Relaxed structures from a DFT study of the etch step (*O)3Si(OCH3) + HF(g) → (*O)2SiF(OCH3) + *OH (HF breaking the Si-O back bond) on α-cristobalite SiO2(101) with 4.9 single silanols per nm²

They can include metastable forms, forms that only their symmetry keeps from distorting, and reference structures, such as a clean host or a free molecule. Many lattices were held, and may come from another functional. Learned potentials proposed many of the starting structures, and made any amorphous part.

A slab (1 C, 1 F, 19 H, 64 O and 32 Si atoms), relaxed in r2SCAN+rVV10 with the first 40 atoms held:
117
Lattice="12.8567 0 0 -2.0524 12.6918 0 0 0 22.5" pbc="T T F"
H 7.08 2.814 6
H 3.353 5.987 6
H -0.375 9.16 6
H 8.755 12.333 6
H 1.73 0.184 6.474
H 10.859 3.357 6.474
H 7.132 6.53 6.474
H 3.405 9.703 6.474
O 5.86 1.102 7.332
O 2.133 4.275 7.332
O 11.262 7.448 7.332
O 7.535 10.621 7.332
Si 6.589 2.542 7.355
Si 2.862 5.715 7.355
Si -0.866 8.888 7.355
Si 8.264 12.061 7.355
Si 2.254 0.295 7.843
O 9.267 0.518 7.774
Si 11.383 3.467 7.843
O 5.539 3.691 7.774
Si 7.656 6.64 7.843
O 1.812 6.864 7.774
Si 3.929 9.813 7.843
O 10.941 10.037 7.774
O 0 2.816 7.898
O 9.129 5.989 7.898
O 5.402 9.162 7.898
O 1.675 12.335 7.898
Si 5.232 0.017 8.345
O 2.383 1.84 8.29
Si 1.505 3.19 8.345
O 11.512 5.013 8.29
Si 10.634 6.363 8.345
O 7.785 8.186 8.29
Si 6.907 9.536 8.345
O 4.058 11.358 8.29
O 7.806 2.577 8.414
O 4.078 5.75 8.414
O 0.351 8.923 8.414
O 9.481 12.096 8.414
Si 5.383 4.895 8.843
Si 9.102 1.718 8.851
O 10.407 2.668 8.867
O 6.679 5.853 8.861
Si 1.65 8.067 8.861
O 2.954 9.021 8.862
Si 10.776 11.238 8.852
O -0.772 12.189 8.865
O 5.294 0.622 9.842
O 1.527 3.806 9.842
O 10.659 7.045 9.805
O 6.965 10.152 9.826
O 5.226 4.287 10.327
O 8.869 1.127 10.35
O 1.458 7.521 10.369
O 10.53 10.697 10.352
H 5.41 12.024 10.791
O 9.06 5.533 11.213
Si 9.947 6.887 11.238
Si 4.555 0.481 11.269
O -0.031 2.222 11.253
Si 0.83 3.595 11.28
Si 6.227 10.034 11.261
O 1.687 11.782 11.315
O 5.392 8.655 11.36
O 5.219 11.294 11.393
O 3.549 1.741 11.463
O -0.139 4.851 11.584
O 8.99 8.141 11.554
Si 9.356 1.511 11.859
Si 5.67 4.599 11.852
Si 1.906 7.758 11.916
Si 11.021 10.925 11.878
O 9.579 3.103 12.01
O 5.774 6.177 12.126
O -0.372 10.287 12.05
O 10.772 0.805 12.166
O 7.13 3.982 12.19
O 3.369 7.136 12.173
Si 8.682 4.414 12.321
O 1.989 9.324 12.296
O -1.72 12.499 12.25
O 5.643 0.582 12.442
Si 12.329 1.166 12.383
O 11.103 6.821 12.369
Si 4.918 7.522 12.422
O 7.377 10.076 12.398
Si 1.154 10.697 12.407
O 1.95 3.531 12.457
Si 3.37 2.788 12.695
Si -0.424 5.969 12.723
Si 8.696 9.211 12.741
O 4.573 3.864 12.786
O 0.835 6.971 12.848
O 8.25 1.008 12.91
O 9.972 10.198 12.871
Si 6.812 0.634 13.528
O 8.99 4.979 13.816
O 12.533 1.839 13.858
O 5.125 8.008 13.946
O 1.307 11.295 13.903
H 1.145 12.236 14.042
O 3.302 1.972 14.108
H 9.927 5.006 14.072
O -0.819 5.227 14.124
O 8.341 8.443 14.13
H 6.017 8.251 14.227
H 0.52 1.676 14.293
H -0.399 4.38 14.313
H 8.79 7.614 14.326
F 4.903 11.944 14.267
H 4.17 1.92 14.546
O 6.291 1.751 14.585
H 8.157 2.511 15.15
H 6.759 3.569 15.413
C 7.108 2.535 15.458
H 7.019 2.157 16.479

A slab (1 C, 1 F, 19 H, 64 O and 32 Si atoms), relaxed in r2SCAN+rVV10 with the first 40 atoms held:
117
Lattice="12.8567 0 0 -2.0524 12.6918 0 0 0 22.5" pbc="T T F"
H 7.08 2.814 6
H 3.353 5.987 6
H -0.375 9.16 6
H 8.755 12.333 6
H 1.73 0.184 6.474
H 10.859 3.357 6.474
H 7.132 6.53 6.474
H 3.405 9.703 6.474
O 5.86 1.102 7.332
O 2.133 4.275 7.332
O 11.262 7.448 7.332
O 7.535 10.621 7.332
Si 6.589 2.542 7.355
Si 2.862 5.715 7.355
Si -0.866 8.888 7.355
Si 8.264 12.061 7.355
Si 2.254 0.295 7.843
O 9.267 0.518 7.774
Si 11.383 3.467 7.843
O 5.539 3.691 7.774
Si 7.656 6.64 7.843
O 1.812 6.864 7.774
Si 3.929 9.813 7.843
O 10.941 10.037 7.774
O 0 2.816 7.898
O 9.129 5.989 7.898
O 5.402 9.162 7.898
O 1.675 12.335 7.898
Si 5.232 0.017 8.345
O 2.383 1.84 8.29
Si 1.505 3.19 8.345
O 11.512 5.013 8.29
Si 10.634 6.363 8.345
O 7.785 8.186 8.29
Si 6.907 9.536 8.345
O 4.058 11.358 8.29
O 7.806 2.577 8.414
O 4.078 5.75 8.414
O 0.351 8.923 8.414
O 9.481 12.096 8.414
Si 5.38 4.896 8.848
Si 10.779 11.238 8.849
Si 9.104 1.717 8.852
O 10.407 2.67 8.867
O 6.68 5.851 8.863
Si 1.649 8.066 8.852
O 2.953 9.021 8.864
O -0.772 12.191 8.864
O 5.266 0.618 9.85
O 1.535 3.842 9.819
O 10.634 7.034 9.814
O 6.986 10.149 9.825
O 8.896 1.109 10.349
O 5.205 4.317 10.343
O 1.442 7.498 10.35
O 10.562 10.671 10.342
H 5.416 11.996 10.809
O 0.018 2.23 11.221
Si 4.574 0.484 11.306
Si 0.835 3.627 11.252
O 9.085 5.523 11.279
Si 9.954 6.889 11.27
O 5.398 8.627 11.326
Si 6.247 10.005 11.252
O 5.211 11.246 11.381
O 1.737 11.766 11.378
O 3.552 1.721 11.539
O -0.166 4.856 11.555
O 8.996 8.144 11.591
Si 9.402 1.478 11.858
Si 5.675 4.572 11.872
Si 1.918 7.708 11.884
Si 11.055 10.924 11.863
O 9.579 3.071 12.02
O 7.134 3.935 12.147
O 3.389 7.087 12.106
O -0.345 10.262 12.072
O 10.838 0.809 12.156
O 5.793 6.147 12.211
O -1.658 12.501 12.187
Si 8.677 4.376 12.346
O 2.025 9.274 12.277
O 5.702 0.609 12.44
Si 12.399 1.169 12.357
O 1.971 3.621 12.407
O 11.137 6.842 12.373
Si 4.928 7.495 12.387
O 7.371 10.036 12.41
Si 1.187 10.65 12.41
Si 3.339 2.816 12.725
Si -0.417 5.955 12.721
O 4.593 3.833 12.814
O 0.867 6.935 12.844
Si 8.73 9.227 12.779
O 8.326 0.894 12.903
O 9.989 10.238 12.859
Si 6.878 0.555 13.519
O -0.209 1.827 13.829
O 8.896 4.873 13.871
O 5.217 8.013 13.905
O 1.371 11.298 13.889
H 9.796 5.101 14.143
O -0.78 5.206 14.121
H 4.969 8.916 14.127
H 0.687 1.744 14.181
O 3.075 2.113 14.165
O 8.585 8.53 14.229
F 4.906 11.806 14.174
H -0.417 4.324 14.265
H 7.749 8.089 14.415
H 3.841 1.717 14.598
O 6.443 1.617 14.654
H 1.189 10.742 14.65
H 8.361 2.242 15.209
C 7.32 2.319 15.536
H 7.037 3.372 15.537
H 7.226 1.91 16.545

A slab (1 C, 1 F, 19 H, 64 O and 32 Si atoms), relaxed in r2SCAN+rVV10 with the first 40 atoms held:
117
Lattice="12.8567 0 0 -2.0524 12.6918 0 0 0 22.5" pbc="T T F"
H 7.08 2.814 6
H 3.353 5.987 6
H -0.375 9.16 6
H 8.755 12.333 6
H 1.73 0.184 6.474
H 10.859 3.357 6.474
H 7.132 6.53 6.474
H 3.405 9.703 6.474
O 5.86 1.102 7.332
O 2.133 4.275 7.332
O 11.262 7.448 7.332
O 7.535 10.621 7.332
Si 6.589 2.542 7.355
Si 2.862 5.715 7.355
Si -0.866 8.888 7.355
Si 8.264 12.061 7.355
Si 2.254 0.294 7.843
O 9.266 0.518 7.774
Si 11.383 3.467 7.843
O 5.539 3.691 7.774
Si 7.656 6.64 7.843
O 1.812 6.864 7.774
Si 3.929 9.813 7.843
O 10.942 10.037 7.774
O 0 2.816 7.898
O 9.129 5.989 7.898
O 5.402 9.162 7.898
O 1.675 12.335 7.898
Si 5.232 0.017 8.345
O 2.383 1.84 8.29
Si 1.505 3.19 8.345
O 11.512 5.013 8.29
Si 10.634 6.363 8.345
O 7.785 8.186 8.29
Si 6.907 9.536 8.345
O 4.058 11.358 8.29
O 7.806 2.577 8.414
O 4.078 5.75 8.414
O 0.351 8.923 8.414
O 9.48 12.096 8.414
Si 9.106 1.717 8.854
O 10.407 2.675 8.864
Si 5.381 4.894 8.852
O 6.682 5.849 8.864
Si 1.65 8.066 8.851
O 2.955 9.018 8.869
Si 10.778 11.238 8.85
O -0.772 12.19 8.869
O 5.236 0.639 9.838
O 1.535 3.829 9.825
O 10.674 7.027 9.814
O 6.91 10.182 9.823
O 1.441 7.492 10.348
O 10.557 10.663 10.343
O 8.929 1.145 10.358
O 5.213 4.312 10.351
O 0.056 2.174 11.238
O 9.122 5.454 11.215
Si 9.983 6.826 11.25
O 5.632 8.35 11.226
Si 4.572 0.444 11.289
Si 0.849 3.586 11.259
Si 6.243 9.857 11.253
O 1.78 11.699 11.357
O 5.058 10.928 11.523
O 3.489 1.621 11.559
O -0.17 4.799 11.571
O 9.006 8.061 11.578
Si 9.428 1.456 11.865
Si 5.692 4.473 11.891
Si 1.944 7.674 11.876
Si 11.058 10.876 11.867
O 9.638 3.043 12.101
O 7.177 3.869 12.129
O 3.425 7.063 12.057
O -0.334 10.224 12.053
O 10.856 0.771 12.175
O -1.658 12.444 12.232
Si 8.71 4.346 12.323
O 2.039 9.232 12.3
H 4.578 10.774 12.346
O 5.701 0.596 12.423
Si 12.417 1.126 12.379
O 1.996 3.606 12.404
O 5.785 6.011 12.352
O 11.142 6.788 12.383
Si 4.974 7.404 12.37
O 7.401 9.994 12.381
Si 1.198 10.609 12.398
Si 3.321 2.735 12.73
Si -0.396 5.913 12.725
Si 8.729 9.152 12.745
O 4.634 3.671 12.808
O 0.896 6.883 12.831
O 8.34 0.882 12.906
O 10.005 10.145 12.856
Si 6.879 0.599 13.501
O -0.184 1.793 13.846
O 8.948 4.964 13.815
O 5.067 8.135 13.815
O 1.377 11.275 13.873
H 9.874 4.974 14.105
O -0.765 5.182 14.137
H 0.721 1.717 14.183
O 2.999 2.058 14.174
H 5.951 8.319 14.159
O 8.389 8.409 14.154
F 4.869 11.843 14.161
H -0.361 4.322 14.308
H 8.754 7.529 14.298
H 3.71 1.555 14.587
O 6.446 1.669 14.625
H 1.4 10.684 14.629
H 8.33 2.415 15.136
C 7.317 2.332 15.539
H 6.928 3.337 15.709
H 7.347 1.786 16.486
